Relaxed surfaces of CuAsS (Pnma)

Miller indices refer to the conventional cell with roughly a = 11.3 Å, b = 3.8 Å, c = 5.5 Å. A slab's termination, or an adsorbate's site, needn't be the most stable one. Unless it was free, the lattice is the bulk crystal's, which may come from another functional.

A (100) slab (4 As, 4 Cu and 4 S atoms), relaxed in RPBE:
12
Lattice="3.8769 0 0 0 5.5402 0 0 0 23.9647" pbc="T T F"
S 0.969 0.98 7.131
Cu 2.908 5.459 7.512
As 2.908 3.528 8.944
As 0.969 1.866 9.244
S 2.908 4.515 11.026
Cu 0.969 0.278 11.133
Cu 2.908 3.048 12.832
S 0.969 1.745 12.939
As 2.908 4.636 14.721
As 0.969 0.758 15.021
Cu 0.969 2.689 16.453
S 2.908 3.75 16.834

A (100) slab with OH added as an adsorbate (8 As, 8 Cu, 1 H, 1 O and 8 S atoms), relaxed in RPBE with the first 16 atoms held:
26
Lattice="3.8769 5.5402 0 -3.8769 5.5402 0 0 0 23.9647" pbc="T T F"
S -2.908 6.52 5.881
S 0.969 6.52 5.881
Cu -0.969 5.459 6.262
Cu 2.908 5.459 6.262
As -0.969 3.528 7.694
As -0.969 9.069 7.694
As 0.969 1.866 7.994
As 0.969 7.406 7.994
S -0.969 4.515 9.776
S 2.908 4.515 9.776
Cu -2.908 5.818 9.883
Cu 0.969 5.818 9.883
Cu -0.969 3.048 11.582
Cu -0.969 8.589 11.582
S 0.969 1.745 11.689
S 0.969 7.285 11.689
As -1.023 4.648 13.53
As 2.942 4.624 13.523
As 0.969 6.27 13.766
As -2.926 6.319 14.044
Cu 0.992 8.189 15.216
S -0.943 3.696 15.598
S -0.955 9.206 15.578
Cu 0.995 2.621 15.689
O -3.021 6.136 16.139
H -2.228 5.669 16.466

A (100) slab with OH added as an adsorbate (8 As, 8 Cu, 1 H, 1 O and 8 S atoms), relaxed in RPBE with the first 16 atoms held:
26
Lattice="3.8769 5.5402 0 -3.8769 5.5402 0 0 0 23.9647" pbc="T T F"
S -2.908 6.52 5.881
S 0.969 6.52 5.881
Cu -0.969 5.459 6.262
Cu 2.908 5.459 6.262
As -0.969 3.528 7.694
As -0.969 9.069 7.694
As 0.969 1.866 7.994
As 0.969 7.406 7.994
S -0.969 4.515 9.776
S 2.908 4.515 9.776
Cu -2.908 5.818 9.883
Cu 0.969 5.818 9.883
Cu -0.969 3.048 11.582
Cu -0.969 8.589 11.582
S 0.969 1.745 11.689
S 0.969 7.285 11.689
As 2.908 4.501 13.536
As -0.969 4.704 13.478
As -2.934 6.285 13.784
As 0.995 6.285 13.784
S -0.969 8.854 15.486
Cu 0.651 2.418 15.624
S -0.969 4.174 15.632
Cu 1.288 7.959 15.624
O -0.969 1.499 16.505
H 2.908 6.077 16.647

A (100) slab with OH added as an adsorbate (8 As, 8 Cu, 1 H, 1 O and 8 S atoms), relaxed in RPBE with the first 16 atoms held:
26
Lattice="3.8769 5.5402 0 -3.8769 5.5402 0 0 0 23.9647" pbc="T T F"
S -2.908 6.52 5.881
S 0.969 6.52 5.881
Cu -0.969 5.459 6.262
Cu 2.908 5.459 6.262
As -0.969 3.528 7.694
As -0.969 9.069 7.694
As 0.969 1.866 7.994
As 0.969 7.406 7.994
S -0.969 4.515 9.776
S 2.908 4.515 9.776
Cu -2.908 5.818 9.883
Cu 0.969 5.818 9.883
Cu -0.969 3.048 11.582
Cu -0.969 8.589 11.582
S 0.969 1.745 11.689
S 0.969 7.285 11.689
As -0.967 4.612 13.482
As 2.903 4.623 13.467
As -2.921 6.3 13.796
As 0.967 6.288 13.773
Cu 0.981 8.265 15.219
S -0.877 3.611 15.517
S -1.021 9.2 15.487
Cu 0.863 2.217 15.772
O -2.322 6.686 17.122
H -2.914 5.955 17.368

A (100) slab with O2H added as an adsorbate (8 As, 8 Cu, 1 H, 2 O and 8 S atoms), relaxed in RPBE with the first 16 atoms held:
27
Lattice="3.8769 5.5402 0 -3.8769 5.5402 0 0 0 23.9647" pbc="T T F"
S -2.908 6.52 5.881
S 0.969 6.52 5.881
Cu -0.969 5.459 6.262
Cu 2.908 5.459 6.262
As -0.969 3.528 7.694
As -0.969 9.069 7.694
As 0.969 1.866 7.994
As 0.969 7.406 7.994
S -0.969 4.515 9.776
S 2.908 4.515 9.776
Cu -2.908 5.818 9.883
Cu 0.969 5.818 9.883
Cu -0.969 3.048 11.582
Cu -0.969 8.589 11.582
S 0.969 1.745 11.689
S 0.969 7.285 11.689
As -0.965 4.63 13.465
As 2.895 4.625 13.462
As -2.92 6.298 13.783
As 0.967 6.302 13.775
Cu 0.984 8.286 15.218
S -0.886 3.664 15.516
S -1.011 9.236 15.514
Cu 0.956 2.351 15.697
O -2.676 6.62 17.115
O -1.654 7.025 18.05
H -1.448 6.163 18.465

A (100) slab (8 As, 8 Cu and 8 S atoms), relaxed in RPBE with the first 16 atoms held:
24
Lattice="3.8769 5.5402 0 -3.8769 5.5402 0 0 0 23.9647" pbc="T T F"
S -2.908 6.52 5.881
S 0.969 6.52 5.881
Cu -0.969 5.459 6.262
Cu 2.908 5.459 6.262
As -0.969 3.528 7.694
As -0.969 9.069 7.694
As 0.969 1.866 7.994
As 0.969 7.406 7.994
S -0.969 4.515 9.776
S 2.908 4.515 9.776
Cu -2.908 5.818 9.883
Cu 0.969 5.818 9.883
Cu -0.969 3.048 11.582
Cu -0.969 8.589 11.582
S 0.969 1.745 11.689
S 0.969 7.285 11.689
As -0.969 4.637 13.471
As 2.907 4.637 13.471
As -2.907 6.293 13.771
As 0.969 6.301 13.77
Cu 0.972 2.678 15.196
Cu 0.971 8.238 15.2
S -0.963 3.75 15.585
S -0.971 9.292 15.585
